Relaxed point defects in ZnAlPS (R3m)

Each is one defect in a periodic cell, named by the atoms that it adds and removes. Nearby atoms may have rearranged, and its site needn't be the most stable one. Unless it was free, the lattice is the bulk crystal's, which may come from another functional.

One interstitial P atom (Al12P13S12Zn12, charge +3), loosely relaxed in r2SCAN:
49
Lattice="-7.6941 2.2211 -6.256 -1.9235 -7.7738 -6.256 -9.6176 1.1105 6.256" pbc="T T T"
P -9.609 -5.551 -10.167
Al -9.576 -3.349 -9.322
S -5.781 -3.347 -7.173
S -3.811 -6.657 -7.099
S -13.467 -3.42 -7.074
S -9.617 -3.321 -7.059
S -7.663 0.023 -7.093
Zn -7.661 -4.424 -6.328
Zn -9.572 -1.086 -6.298
Zn -15.411 -4.524 -6.232
Zn -11.522 -4.478 -6.214
Zn -19.208 -4.428 -6.246
P -7.598 -4.392 -3.955
P -3.937 -4.399 -3.977
P -13.533 -1.153 -3.992
P -5.772 -1.216 -3.976
P -9.75 -1.043 -3.982
P -11.544 2.066 -3.984
P -15.384 -4.514 -3.914
P -11.47 -4.413 -3.9
P -17.367 -1.075 -3.907
Al -15.448 -2.261 -3.227
Al -11.62 -2.208 -3.164
Al -13.489 1.031 -3.168
Al -5.779 -5.872 -3.07
Al -13.401 -5.503 -3.14
P -5.771 -3.337 -3.063
Al -7.969 -2.074 -3.069
Al -3.573 -2.066 -3.121
Al -9.585 1.126 -3.131
Al -5.762 1.152 -3.066
Al -9.63 -5.564 -3.041
S -11.565 -2.202 -0.865
S -3.796 -2.195 -0.874
S -13.462 1.072 -0.869
S -9.606 1.122 -0.86
S -9.58 -5.535 -0.788
S -7.775 -2.173 -0.816
S -5.761 1.105 -0.803
Zn -13.494 -3.316 -0.104
Zn -5.801 -3.344 -0.073
Zn -15.384 -0.049 -0.103
Zn -11.531 0.008 -0.059
Zn -9.693 -3.318 0.031
Zn -7.72 0.044 0.043
Zn -3.803 0.025 -0.043
P -11.391 0.083 2.267
P -7.631 0.041 2.356
Al -9.54 -1.083 3.121

One interstitial P atom (Al12P13S12Zn12, charge -1), relaxed in r2SCAN:
49
Lattice="-7.6941 2.2211 -6.256 -1.9235 -7.7738 -6.256 -9.6176 1.1105 6.256" pbc="T T T"
P -9.675 -5.549 -10.054
Al -9.601 -3.287 -9.42
S -13.228 -3.296 -7.154
S -5.699 -3.233 -7.186
S -4.029 -6.605 -7.077
S -9.605 -3.409 -7.123
S -7.924 -0.257 -7.059
Zn -7.573 -4.364 -6.381
Zn -15.157 -4.336 -6.268
Zn -11.471 -4.519 -6.216
Zn -3.867 -4.39 -6.246
Zn -9.801 -1.265 -6.204
Zn -8.224 2.036 -6.008
P -7.588 -4.394 -4.09
P -5.754 -1.076 -3.966
P -11.502 -4.455 -3.892
P -15.341 -4.413 -3.938
P -3.816 -4.396 -3.929
P -13.432 -1.09 -3.947
P -9.635 -1.12 -3.886
P -17.304 -1.037 -3.897
P -11.54 2.237 -3.903
Al -9.485 -5.508 -3.243
Al -5.73 -5.516 -3.195
Al -15.368 -2.178 -3.224
Al -7.663 -2.219 -3.218
Al -3.837 -2.178 -3.168
Al -13.465 1.136 -3.168
Al -5.742 1.141 -3.234
Al -13.44 -5.535 -3.123
Al -11.541 -2.238 -3.143
Al -9.654 1.096 -3.09
S -10.333 -6.739 -1.076
P -8.992 -5.151 -1.018
S -7.619 -2.173 -0.913
S -3.866 -2.185 -0.864
S -13.416 1.167 -0.862
S -5.776 1.171 -0.928
S -11.565 -2.195 -0.842
S -9.648 1.055 -0.806
Zn -7.638 0.001 -0.059
Zn -5.752 -3.32 -0.018
Zn -9.62 -3.228 0.038
Zn -11.592 0.003 0.048
Zn -3.972 0.018 0.026
Zn -15.42 0.121 -0.041
P -7.653 0.015 2.244
P -11.519 0.026 2.379
Al -9.573 -1.031 3.182

One interstitial P atom (Al12P13S12Zn12, charge -3), loosely relaxed in r2SCAN:
49
Lattice="-7.6941 2.2211 -6.256 -1.9235 -7.7738 -6.256 -9.6176 1.1105 6.256" pbc="T T T"
P -9.587 -5.539 -10.291
Al -9.634 -3.331 -9.443
S -3.725 -6.341 -7.16
S -13.563 -3.519 -7.167
S -9.622 -3.356 -7.132
S -5.818 -3.377 -7.065
Zn -15.5 -4.581 -6.287
Zn -7.724 -4.506 -6.258
Zn -11.54 -4.446 -6.301
Zn -10.011 -1.112 -6.265
Zn -13.965 -1.408 -6.143
P -11.526 2.198 -4.075
P -11.535 -4.45 -3.977
P -9.629 -1.144 -3.962
P -15.407 -4.456 -3.944
P -7.684 -4.458 -3.931
P -3.839 -4.366 -3.866
P -13.575 -1.18 -3.861
P -17.363 -1.023 -3.856
P -5.651 -1.181 -3.808
Al -13.489 1.112 -3.282
Al -9.584 1.118 -3.322
Al -13.449 -5.615 -3.196
Al -9.61 -5.561 -3.193
Al -5.741 -5.585 -3.221
Al -11.567 -2.238 -3.205
Al -7.672 -2.226 -3.188
Al -5.775 1.079 -3.203
Al -15.489 -2.239 -3.099
Al -3.653 -2.154 -2.891
P -1.927 -1.581 -1.405
S -13.27 1.065 -1.006
S -9.438 1.176 -1.037
S -9.602 -5.497 -0.893
S -7.897 -2.215 -0.885
S -11.539 -2.149 -0.92
S -5.678 1.07 -0.901
S -16.524 1.155 -0.842
S -4.519 -2.563 -0.673
Zn -11.315 0.114 -0.252
Zn -3.608 -0.287 -0.195
Zn -7.609 0.009 -0.036
Zn -9.745 -3.326 0.062
Zn -13.425 -3.175 0.058
Zn -15.017 -0.12 0.148
P -11.512 0.07 1.98
P -7.746 0.002 2.281
Al -9.77 -0.959 3.277
Zn -9.675 1 6.121

One interstitial P atom (Al12P13S12Zn12, charge +2, atomic moments summing to 0.5 μB), relaxed in r2SCAN:
49
Lattice="-7.6941 2.2211 -6.256 -1.9235 -7.7738 -6.256 -9.6176 1.1105 6.256" pbc="T T T"
P -9.599 -5.54 -10.202
Al -9.522 -3.383 -9.384
S -3.835 -6.672 -7.087
S -9.622 -3.308 -7.098
S -5.766 -3.312 -7.067
S -7.647 0.036 -7.125
S -13.446 -3.267 -7.033
Zn -9.623 -1.07 -6.296
Zn -15.379 -4.411 -6.231
Zn -11.531 -4.44 -6.239
Zn -7.701 -4.39 -6.211
Zn -13.633 -1.101 -6.105
P -3.785 -4.364 -3.997
P -9.674 -1.064 -3.957
P -11.532 -4.468 -3.916
P -15.359 -4.441 -3.901
P -7.671 -4.356 -3.888
P -17.226 -1.122 -3.94
P -5.905 -0.993 -3.949
P -11.466 2.339 -3.854
P -13.469 -1.058 -3.82
Al -11.551 -2.23 -3.191
Al -9.585 1.143 -3.167
Al -13.453 -5.536 -3.111
Al -9.575 -5.502 -3.139
P -2.267 -2.954 -3.108
Al -15.328 -2.232 -3.098
Al -7.792 -2.147 -3.148
Al -13.371 1.18 -3.12
Al -5.755 1.204 -3.119
Al -5.804 -5.47 -3.04
Al -4.413 -2.171 -2.768
S -11.512 -2.228 -0.883
S -9.57 1.145 -0.875
S -9.589 -5.534 -0.846
S -7.731 -2.163 -0.847
S -13.428 1.15 -0.82
S -5.763 1.193 -0.838
S -4.031 -2.125 -0.581
Zn -11.49 -0.003 -0.165
Zn -13.442 -3.302 -0.106
Zn -11.495 -6.642 -0.011
Zn -9.613 -3.329 -0.014
Zn -15.344 0.017 -0.03
Zn -7.665 0.044 -0.009
Zn -3.884 0.15 0.094
P -11.335 0.004 2.17
P -7.548 0.078 2.311
Al -9.351 -1.098 3.093

One interstitial P atom (Al12P13S12Zn12, charge -2, atomic moments summing to 0.6 μB), relaxed in r2SCAN:
49
Lattice="-7.6941 2.2211 -6.256 -1.9235 -7.7738 -6.256 -9.6176 1.1105 6.256" pbc="T T T"
P -9.589 -5.546 -10.261
Al -9.631 -3.337 -9.429
S -3.766 -6.423 -7.187
S -13.537 -3.491 -7.169
S -9.64 -3.449 -7.125
S -5.838 -3.341 -7.076
Zn -15.474 -4.524 -6.298
Zn -11.571 -4.507 -6.302
Zn -7.709 -4.544 -6.26
Zn -10.056 -1.325 -6.162
Zn -13.91 -1.384 -6.149
P -11.515 2.19 -4.053
P -15.419 -4.419 -3.96
P -11.526 -4.429 -3.978
P -7.675 -4.462 -3.938
P -3.835 -4.396 -3.88
P -13.553 -1.161 -3.87
P -9.635 -1.169 -3.901
P -17.36 -1.038 -3.88
P -5.659 -1.175 -3.842
Al -13.487 1.125 -3.285
Al -9.589 1.101 -3.297
Al -9.606 -5.555 -3.208
Al -5.742 -5.589 -3.224
Al -13.457 -5.525 -3.235
Al -11.573 -2.234 -3.162
Al -7.658 -2.24 -3.181
Al -5.762 1.078 -3.204
Al -15.475 -2.213 -3.116
Al -3.631 -2.192 -2.942
P -1.859 -1.859 -1.277
S -13.351 1.098 -0.988
S -9.478 1.118 -1.006
S -9.569 -5.431 -0.905
S -11.588 -2.154 -0.876
S -7.853 -2.215 -0.88
S -5.63 1.054 -0.914
S -16.606 1.366 -0.947
S -4.46 -2.511 -0.725
Zn -3.539 -0.312 -0.152
Zn -11.402 0.121 -0.197
Zn -11.532 -6.572 -0.083
Zn -7.565 0.012 -0.076
Zn -9.731 -3.267 0.04
Zn -13.477 -3.219 0.048
Zn -15.177 -0.062 0.105
P -11.525 0.112 2.063
P -7.722 0.017 2.231
Al -9.724 -0.99 3.145

One interstitial Al atom (Al13P12S12Zn12, charge +3), loosely relaxed in r2SCAN:
49
Lattice="-7.6941 2.2211 -6.256 -1.9235 -7.7738 -6.256 -9.6176 1.1105 6.256" pbc="T T T"
P -9.637 -5.567 -10.194
Al -9.544 -3.38 -9.407
S -3.835 -6.696 -7.109
S -13.466 -3.326 -7.062
S -9.672 -3.306 -7.126
S -7.716 0.025 -7.108
S -5.777 -3.34 -7.038
Zn -7.889 -4.552 -6.336
Zn -11.568 -4.477 -6.243
Zn -15.392 -4.432 -6.239
Zn -13.453 -1.117 -6.212
Zn -9.611 -1.098 -6.234
Al -5.773 -3.333 -4.771
P -15.376 -4.461 -3.906
P -11.528 -4.43 -3.923
P -7.66 -4.427 -3.926
P -3.881 -4.426 -3.916
P -5.771 -1.155 -3.915
P -17.32 -1.095 -3.907
P -13.462 -1.114 -3.887
P -9.641 -1.103 -3.915
P -11.541 2.189 -3.917
Al -15.39 -2.225 -3.265
Al -13.434 -5.547 -3.157
Al -13.467 1.104 -3.15
Al -5.774 1.194 -3.152
Al -5.769 -5.675 -3.053
Al -9.691 -5.599 -3.13
Al -11.544 -2.227 -3.15
Al -3.737 -2.163 -3.052
Al -9.623 1.102 -3.134
Al -7.796 -2.167 -3.046
S -9.592 -5.535 -0.854
S -5.779 1.054 -0.87
S -11.505 -2.199 -0.845
S -7.68 -2.235 -0.8
S -3.843 -2.217 -0.805
S -13.431 1.136 -0.845
S -9.619 1.107 -0.846
Zn -13.29 -3.429 -0.079
Zn -15.385 0.195 -0.082
Zn -11.513 -6.647 -0.01
Zn -9.616 -3.334 0.016
Zn -11.533 0.01 0.014
Zn -7.736 -0.011 0.013
Zn -3.837 0.006 0.02
P -11.509 0.014 2.337
P -7.672 -0.001 2.333
Al -9.592 -1.091 3.099

One interstitial Al atom (Al13P12S12Zn12, charge +2, atomic moments summing to 0.4 μB), relaxed in r2SCAN:
49
Lattice="-7.6941 2.2211 -6.256 -1.9235 -7.7738 -6.256 -9.6176 1.1105 6.256" pbc="T T T"
Zn -9.61 -5.555 -12.494
P -9.638 -5.568 -10.17
Al -9.547 -3.368 -9.394
S -3.837 -6.692 -7.109
S -13.47 -3.321 -7.076
S -9.657 -3.321 -7.104
S -5.766 -3.329 -7.099
S -7.713 0.014 -7.111
Zn -7.864 -4.551 -6.292
Zn -11.573 -4.467 -6.237
Zn -15.395 -4.434 -6.238
Zn -13.446 -1.102 -6.239
Zn -9.609 -1.107 -6.234
Al -5.778 -3.34 -4.781
P -7.713 -4.457 -3.894
P -15.376 -4.449 -3.911
P -11.548 -4.434 -3.915
P -3.84 -4.433 -3.91
P -17.31 -1.102 -3.913
P -13.444 -1.102 -3.92
P -9.634 -1.103 -3.915
P -5.757 -1.119 -3.906
P -11.539 2.198 -3.914
Al -15.365 -2.209 -3.263
Al -13.448 -5.541 -3.159
Al -11.541 -2.225 -3.165
Al -13.465 1.108 -3.163
Al -9.71 -5.608 -3.105
Al -5.769 -5.645 -3.08
Al -7.773 -2.18 -3.077
Al -3.738 -2.164 -3.078
Al -9.622 1.104 -3.133
Al -5.764 1.184 -3.143
S -11.507 -2.2 -0.859
S -13.433 1.133 -0.857
S -5.784 1.059 -0.854
S -9.621 -5.555 -0.822
S -7.688 -2.233 -0.816
S -3.827 -2.206 -0.821
S -9.621 1.11 -0.841
Zn -13.306 -3.415 -0.069
Zn -15.381 0.177 -0.062
Zn -9.619 -3.341 0.016
Zn -11.536 0.007 0.014
Zn -7.736 -0.015 0.02
Zn -3.841 0.013 0.023
P -11.503 0.019 2.338
P -7.687 -0.014 2.341
Al -9.596 -1.107 3.096

S in place of one Al atom (Al11P12S13Zn12, charge +3), loosely relaxed in r2SCAN:
48
Lattice="-7.6941 2.2211 -6.256 -1.9235 -7.7738 -6.256 -9.6176 1.1105 6.256" pbc="T T T"
P -9.561 -5.526 -10.22
Al -9.632 -3.306 -9.457
S -3.853 -6.658 -7.116
S -5.808 -3.351 -7.096
S -13.43 -3.339 -7.061
S -9.607 -3.311 -7.143
S -7.691 -0.016 -7.12
Zn -15.321 -4.5 -6.274
Zn -11.466 -4.474 -6.345
Zn -7.743 -4.47 -6.338
Zn -3.886 -4.45 -6.259
Zn -9.63 -1.108 -6.271
Zn -5.797 -1.14 -6.254
P -15.357 -4.444 -3.951
P -11.482 -4.456 -3.929
P -7.755 -4.483 -3.899
P -3.907 -4.447 -3.934
P -5.8 -1.164 -3.931
P -17.294 -1.091 -3.948
P -13.492 -1.129 -3.924
P -9.612 -1.085 -3.939
P -11.512 2.207 -3.938
S -9.611 -5.554 -3.232
Al -3.868 -2.238 -3.157
Al -9.563 1.137 -3.189
Al -5.749 1.08 -3.198
Al -13.478 -5.62 -3.133
Al -5.735 -5.634 -3.094
Al -15.408 -2.238 -3.142
Al -7.743 -2.157 -3.096
Al -11.502 -2.128 -3.11
Al -13.36 1.093 -3.11
S -9.604 -5.55 -0.989
S -3.839 -2.222 -0.861
S -9.62 1.104 -0.873
S -5.744 1.105 -0.883
S -11.562 -2.229 -0.845
S -7.683 -2.194 -0.806
S -13.476 1.085 -0.844
Zn -7.679 0.072 -0.088
Zn -9.629 -3.26 -0.015
Zn -5.739 -3.313 0.001
Zn -0.073 -0.051 -0.024
Zn -11.545 -0.01 -0.008
Zn -3.846 -0.02 -0.015
P -11.564 -0.016 2.313
P -7.672 0.057 2.33
Al -9.68 -1.094 3.119

S in place of one Al atom (Al11P12S13Zn12, charge +1), loosely relaxed in r2SCAN:
48
Lattice="-7.6941 2.2211 -6.256 -1.9235 -7.7738 -6.256 -9.6176 1.1105 6.256" pbc="T T T"
Zn -9.565 -5.523 -12.393
P -9.596 -5.543 -10.086
Al -9.622 -3.289 -9.439
S -3.799 -6.687 -7.076
S -13.511 -3.337 -7.129
S -9.62 -3.298 -7.14
S -5.757 -3.326 -7.12
S -7.69 0.051 -7.074
Zn -7.694 -4.452 -6.431
Zn -11.556 -4.436 -6.415
Zn -3.855 -4.46 -6.266
Zn -9.617 -1.089 -6.274
Zn -5.789 -1.114 -6.266
Zn -15.431 -4.444 -6.171
P -11.486 -4.469 -4.066
P -7.751 -4.481 -4.088
P -15.302 -4.466 -3.857
P -3.905 -4.445 -3.936
P -5.801 -1.164 -3.936
P -13.47 -1.118 -3.936
P -9.622 -1.092 -3.941
P -17.286 -1.03 -3.861
P -11.526 2.201 -3.939
S -9.599 -5.546 -3.489
Al -5.797 -5.604 -3.159
Al -15.391 -2.226 -3.16
Al -7.749 -2.226 -3.159
Al -3.865 -2.234 -3.161
Al -5.734 1.08 -3.185
Al -13.409 -5.609 -3.1
Al -11.5 -2.195 -3.136
Al -13.419 1.125 -3.132
Al -9.595 1.12 -3.149
S -7.717 -2.262 -0.872
S -11.538 -2.239 -0.851
S -3.852 -2.228 -0.863
S -9.639 1.091 -0.859
S -5.737 1.08 -0.886
S -13.472 1.115 -0.846
S -9.608 -5.551 -0.537
Zn -7.686 -0.022 -0.151
Zn -5.774 -3.34 -0.019
Zn -11.563 -0.022 0.001
Zn -3.822 -0.016 -0.016
Zn -9.636 -3.372 0.079
P -7.686 0.054 2.196
P -11.555 -0.013 2.334
Al -9.636 -1.042 3.158

S in place of one Al atom (Al11P12S13Zn12, charge +2, atomic moments summing to 0.7 μB), relaxed in r2SCAN:
48
Lattice="-7.6941 2.2211 -6.256 -1.9235 -7.7738 -6.256 -9.6176 1.1105 6.256" pbc="T T T"
P -9.579 -5.533 -10.15
Al -9.63 -3.294 -9.446
S -3.824 -6.676 -7.096
S -13.476 -3.336 -7.103
S -9.614 -3.305 -7.143
S -5.781 -3.335 -7.105
S -7.694 0.019 -7.1
Zn -11.517 -4.452 -6.388
Zn -7.717 -4.462 -6.387
Zn -3.87 -4.454 -6.266
Zn -9.628 -1.099 -6.276
Zn -5.79 -1.121 -6.265
Zn -15.359 -4.477 -6.208
Zn -7.704 2.208 -6.208
P -11.478 -4.468 -4.016
P -7.766 -4.487 -4.01
P -15.326 -4.457 -3.888
P -3.908 -4.449 -3.94
P -5.804 -1.164 -3.939
P -17.29 -1.056 -3.895
P -13.483 -1.125 -3.933
P -9.617 -1.089 -3.944
P -11.52 2.205 -3.939
S -9.61 -5.55 -3.385
Al -3.87 -2.237 -3.167
Al -9.583 1.126 -3.172
Al -5.743 1.075 -3.189
Al -13.432 -5.616 -3.119
Al -5.776 -5.615 -3.136
Al -15.398 -2.23 -3.145
Al -11.5 -2.169 -3.132
Al -7.748 -2.2 -3.137
Al -13.398 1.113 -3.13
S -11.545 -2.236 -0.853
S -3.845 -2.223 -0.87
S -13.47 1.105 -0.851
S -9.628 1.096 -0.872
S -5.739 1.09 -0.887
S -7.699 -2.235 -0.848
S -9.598 -5.55 -0.583
Zn -7.682 0.016 -0.125
Zn -9.626 -3.3 0.04
Zn -5.754 -3.327 -0.012
Zn -11.551 -0.015 -0.011
Zn -3.836 -0.02 -0.014
P -7.683 0.064 2.244
P -11.561 -0.015 2.319
Al -9.654 -1.058 3.134

P in place of one Zn atom (Al12P13S12Zn11, charge +3), loosely relaxed in r2SCAN:
48
Lattice="-7.6941 2.2211 -6.256 -1.9235 -7.7738 -6.256 -9.6176 1.1105 6.256" pbc="T T T"
P -9.608 -5.545 -10.354
Al -9.631 -3.241 -9.467
S -9.604 -3.354 -7.174
S -13.504 -3.343 -7.114
S -5.792 -3.339 -7.093
S -3.645 -6.77 -7.029
S -7.687 0.23 -7.037
Zn -11.552 -4.439 -6.306
Zn -15.259 -4.563 -6.157
Zn -7.724 -4.458 -6.216
Zn -9.776 -1.193 -6.231
P -11.537 -4.427 -3.968
P -7.725 -4.461 -3.88
P -3.885 -4.442 -3.922
P -13.459 -1.109 -3.937
P -9.616 -1.139 -3.944
P -5.79 -1.144 -3.919
P -11.563 2.235 -3.941
P -15.349 -4.44 -3.846
P -17.287 -1.079 -3.846
Al -9.663 -5.58 -3.251
Al -13.392 -5.584 -3.239
Al -5.8 -5.559 -3.157
Al -11.549 -2.217 -3.189
Al -7.715 -2.245 -3.156
Al -3.851 -2.224 -3.179
Al -13.464 1.099 -3.188
Al -9.686 1.069 -3.244
Al -5.701 1.054 -3.213
Al -15.348 -2.2 -3.14
S -11.535 -2.2 -0.881
S -7.72 -2.248 -0.857
S -3.868 -2.238 -0.884
S -13.448 1.103 -0.88
S -9.57 1.137 -0.946
S -5.781 1.133 -0.919
S -9.787 -5.647 -0.756
P -11.526 -6.655 -0.057
Zn -11.491 0.031 -0.053
Zn -5.809 -3.356 -0.002
Zn -13.439 -3.167 0.048
Zn -4.007 -0.108 0.031
Zn -7.694 -0.01 -0.049
Zn -9.655 -3.159 0.098
Zn -15.242 -0.054 0.05
P -11.556 -0.007 2.292
P -7.677 -0.005 2.289
Al -9.61 -1.033 3.011

P in place of one Zn atom (Al12P13S12Zn11, charge +2, atomic moments summing to 0.7 μB), loosely relaxed in r2SCAN:
48
Lattice="-7.6941 2.2211 -6.256 -1.9235 -7.7738 -6.256 -9.6176 1.1105 6.256" pbc="T T T"
P -9.658 -5.579 -10.33
Al -9.626 -3.276 -9.472
S -9.61 -3.368 -7.169
S -13.44 -3.332 -7.122
S -5.758 -3.331 -7.116
S -3.798 -6.77 -7.036
S -7.766 0.095 -7.034
Zn -11.544 -4.462 -6.266
Zn -7.691 -4.441 -6.259
Zn -15.291 -4.467 -6.218
Zn -9.764 -1.19 -6.239
P -11.522 -4.456 -3.926
P -15.359 -4.44 -3.882
P -7.687 -4.44 -3.933
P -3.869 -4.446 -3.926
P -17.295 -1.087 -3.873
P -13.458 -1.107 -3.931
P -9.632 -1.15 -3.936
P -5.784 -1.128 -3.928
P -11.582 2.226 -3.936
Al -13.419 -5.583 -3.212
Al -5.785 -5.557 -3.164
Al -9.592 -5.539 -3.177
Al -15.359 -2.207 -3.162
Al -11.557 -2.237 -3.171
Al -7.703 -2.233 -3.166
Al -3.854 -2.225 -3.179
Al -13.486 1.103 -3.169
Al -9.707 1.058 -3.217
Al -5.723 1.074 -3.216
S -11.522 -2.219 -0.865
S -7.69 -2.202 -0.868
S -3.881 -2.235 -0.881
S -13.459 1.123 -0.863
S -9.606 1.118 -0.919
S -5.805 1.134 -0.913
S -9.467 -5.464 -0.843
P -0.052 -0.03 -0.06
Zn -5.806 -3.348 -0.002
Zn -13.428 -3.237 0.031
Zn -9.595 -3.235 0.049
Zn -3.989 -0.076 0.016
Zn -15.294 -0.027 0.03
Zn -11.532 0.008 -0.031
Zn -7.717 0.002 -0.009
P -11.558 -0.01 2.309
P -7.695 0.021 2.331
Al -9.62 -1.055 3.047

P in place of one Al atom (Al11P13S12Zn12, charge +1, atomic moments summing to 0.6 μB), relaxed in r2SCAN:
48
Lattice="-7.6941 2.2211 -6.256 -1.9235 -7.7738 -6.256 -9.6176 1.1105 6.256" pbc="T T T"
Zn -9.598 -5.549 -12.461
P -9.59 -5.54 -10.144
Al -9.622 -3.3 -9.439
S -3.817 -6.678 -7.103
S -13.482 -3.34 -7.114
S -9.616 -3.315 -7.134
S -5.772 -3.333 -7.112
S -7.692 0.024 -7.105
Zn -7.705 -4.461 -6.354
Zn -3.861 -4.456 -6.264
Zn -11.532 -4.45 -6.343
Zn -9.622 -1.102 -6.272
Zn -5.786 -1.116 -6.263
Zn -15.398 -4.455 -6.214
P -11.455 -4.485 -3.983
P -7.775 -4.494 -3.992
P -15.334 -4.456 -3.895
P -3.893 -4.449 -3.934
P -5.796 -1.152 -3.933
P -17.292 -1.062 -3.893
P -13.471 -1.118 -3.93
P -9.617 -1.098 -3.939
P -11.528 2.209 -3.941
P -9.607 -5.549 -3.324
Al -5.79 -5.592 -3.156
Al -15.39 -2.227 -3.158
Al -11.51 -2.201 -3.152
Al -7.734 -2.225 -3.156
Al -3.859 -2.231 -3.171
Al -9.593 1.122 -3.173
Al -5.743 1.086 -3.185
Al -13.426 -5.593 -3.138
Al -13.429 1.122 -3.149
S -11.541 -2.238 -0.86
S -7.704 -2.237 -0.859
S -3.849 -2.228 -0.87
S -13.47 1.111 -0.857
S -9.627 1.102 -0.873
S -5.752 1.088 -0.88
S -9.607 -5.547 -0.705
Zn -7.695 0.005 -0.084
Zn -9.628 -3.334 0.043
Zn -5.77 -3.337 -0.009
Zn -11.55 -0.016 -0.015
Zn -3.834 -0.016 -0.018
P -11.552 -0.009 2.318
P -7.685 0.091 2.274
Al -9.63 -1.061 3.117

Zn in place of one S atom (Al12P12S11Zn13, charge +4), relaxed in r2SCAN:
48
Lattice="-7.6941 2.2211 -6.256 -1.9235 -7.7738 -6.256 -9.6176 1.1105 6.256" pbc="T T T"
P -9.602 -5.546 -10.184
Al -9.738 -3.265 -9.367
S -3.903 -6.64 -7.16
S -7.702 -0.062 -7.155
S -13.434 -3.296 -7.149
S -9.596 -3.348 -7.112
S -5.74 -3.319 -7.115
Zn -11.528 -4.432 -6.315
Zn -7.646 -4.419 -6.289
Zn -9.677 -1.148 -6.292
Zn -14.895 -4.714 -6.165
Zn -8.213 1.923 -6.169
Zn -17.312 -3.332 -4.673
P -11.581 -4.41 -3.964
P -3.89 -4.428 -3.957
P -5.779 -1.155 -3.96
P -13.422 -1.087 -3.961
P -9.6 -1.101 -3.973
P -11.524 2.232 -3.975
P -15.399 -4.438 -3.911
P -7.669 -4.427 -3.947
P -17.315 -1.123 -3.908
Al -9.622 -5.554 -3.7
Al -13.38 -5.635 -3.176
Al -5.775 -5.575 -3.202
Al -11.504 -2.187 -3.211
Al -7.715 -2.213 -3.204
Al -3.864 -2.231 -3.177
Al -13.416 1.125 -3.212
Al -9.705 1.061 -3.154
Al -15.264 -2.15 -3.11
Al -5.77 0.973 -3.113
S -11.56 -2.217 -0.907
S -7.649 -2.216 -0.895
S -3.841 -2.217 -0.895
S -13.472 1.092 -0.908
S -9.604 1.115 -0.881
S -5.776 1.133 -0.859
Zn -11.543 0.001 -0.071
Zn -7.676 -0.001 -0.057
Zn -13.457 -3.322 -0.004
Zn -5.736 -3.311 -0.013
Zn -15.374 -0.006 -0.007
Zn -3.91 -0.031 -0.039
Zn -9.607 -2.762 0.097
P -11.572 -0.021 2.261
P -7.685 -0.049 2.294
Al -9.644 -0.997 3.084

Zn in place of one S atom (Al12P12S11Zn13, charge -2), loosely relaxed in r2SCAN:
48
Lattice="-7.6941 2.2211 -6.256 -1.9235 -7.7738 -6.256 -9.6176 1.1105 6.256" pbc="T T T"
P -9.719 -5.61 -10.049
Al -9.57 -3.34 -9.463
S -5.783 -3.333 -7.178
S -3.981 -6.669 -7.104
S -9.59 -3.358 -7.117
S -13.28 -3.326 -7.099
S -7.77 -0.114 -7.107
Zn -15.381 -4.442 -6.748
Zn -3.868 -4.457 -6.27
Zn -5.797 -1.113 -6.269
Zn -7.665 -4.421 -6.231
Zn -9.647 -1.167 -6.206
Zn -7.877 2.116 -6.152
Zn -11.456 -4.483 -6.109
P -15.392 -4.433 -4.101
P -17.305 -1.119 -4.097
P -7.602 -4.39 -3.895
P -3.807 -4.431 -3.935
P -13.469 -1.115 -3.946
P -9.635 -1.125 -3.862
P -5.742 -1.082 -3.934
P -11.562 2.214 -3.866
P -11.424 -4.505 -3.764
Al -15.415 -2.238 -3.263
Al -13.475 -5.509 -3.167
Al -3.835 -2.214 -3.152
Al -5.755 1.157 -3.208
Al -5.704 -5.538 -3.136
Al -11.569 -2.253 -3.141
Al -7.648 -2.172 -3.132
Al -13.504 1.1 -3.142
Al -9.669 1.081 -3.034
Al -9.343 -5.392 -2.649
S -11.63 -2.141 -0.856
S -13.437 0.992 -0.856
S -5.781 1.152 -0.861
S -3.843 -2.219 -0.838
S -7.601 -2.074 -0.838
S -9.663 1.079 -0.738
Zn -9.624 -3.34 -0.474
Zn -9.788 -5.666 -0.291
Zn -5.779 -3.339 -0.009
Zn -3.914 0.006 0.047
Zn -11.58 -0.024 0.097
Zn -7.679 0.086 0.148
P -11.53 0.007 2.403
P -7.688 0.131 2.492
Al -9.584 -1.14 3.088

Zn in place of one S atom (Al12P12S11Zn13, charge -4), loosely relaxed in r2SCAN:
48
Lattice="-7.6941 2.2211 -6.256 -1.9235 -7.7738 -6.256 -9.6176 1.1105 6.256" pbc="T T T"
P -9.58 -5.529 -10.012
Al -9.58 -3.313 -9.279
S -3.924 -6.633 -7.054
Zn -16.058 -4.152 -7.134
S -13.452 -3.278 -7.132
S -7.701 -0.081 -7.063
S -9.628 -3.335 -7.003
S -5.689 -3.289 -7.048
Zn -11.642 -4.424 -6.265
Zn -7.624 -4.41 -6.266
Zn -13.464 -1.119 -6.228
Zn -9.578 -1.111 -6.178
Zn -17.493 -3.383 -5.285
P -11.542 -4.452 -3.974
P -7.692 -4.446 -3.983
P -15.41 -4.418 -3.868
P -3.806 -4.431 -3.874
P -17.299 -1.154 -3.851
P -13.441 -1.102 -3.887
P -5.74 -1.089 -3.876
P -9.598 -1.109 -3.848
P -11.533 2.236 -3.844
Al -13.468 -5.497 -3.109
Al -5.779 -5.494 -3.143
Al -11.533 -2.266 -3.121
Al -7.65 -2.264 -3.143
Al -15.368 -2.22 -3.091
Al -3.807 -2.2 -3.121
Al -13.499 1.132 -3.12
Al -9.588 1.127 -3.112
Al -5.731 1.134 -3.042
Al -9.632 -5.568 -2.949
Zn -11.085 -6.392 -0.994
Zn -9.699 -4.043 -0.923
S -7.632 -2.242 -0.874
S -11.504 -2.219 -0.833
S -3.805 -2.196 -0.805
S -13.452 1.145 -0.833
S -9.65 1.088 -0.816
S -5.781 1.1 -0.762
Zn -13.381 -3.334 0.033
Zn -7.72 -0.1 -0.012
Zn -11.619 -0.038 0.036
Zn -15.351 0.066 0.032
Zn -3.84 0.036 0.083
P -7.701 -0.004 2.28
P -11.506 0.02 2.396
Al -9.571 -1.145 3.14
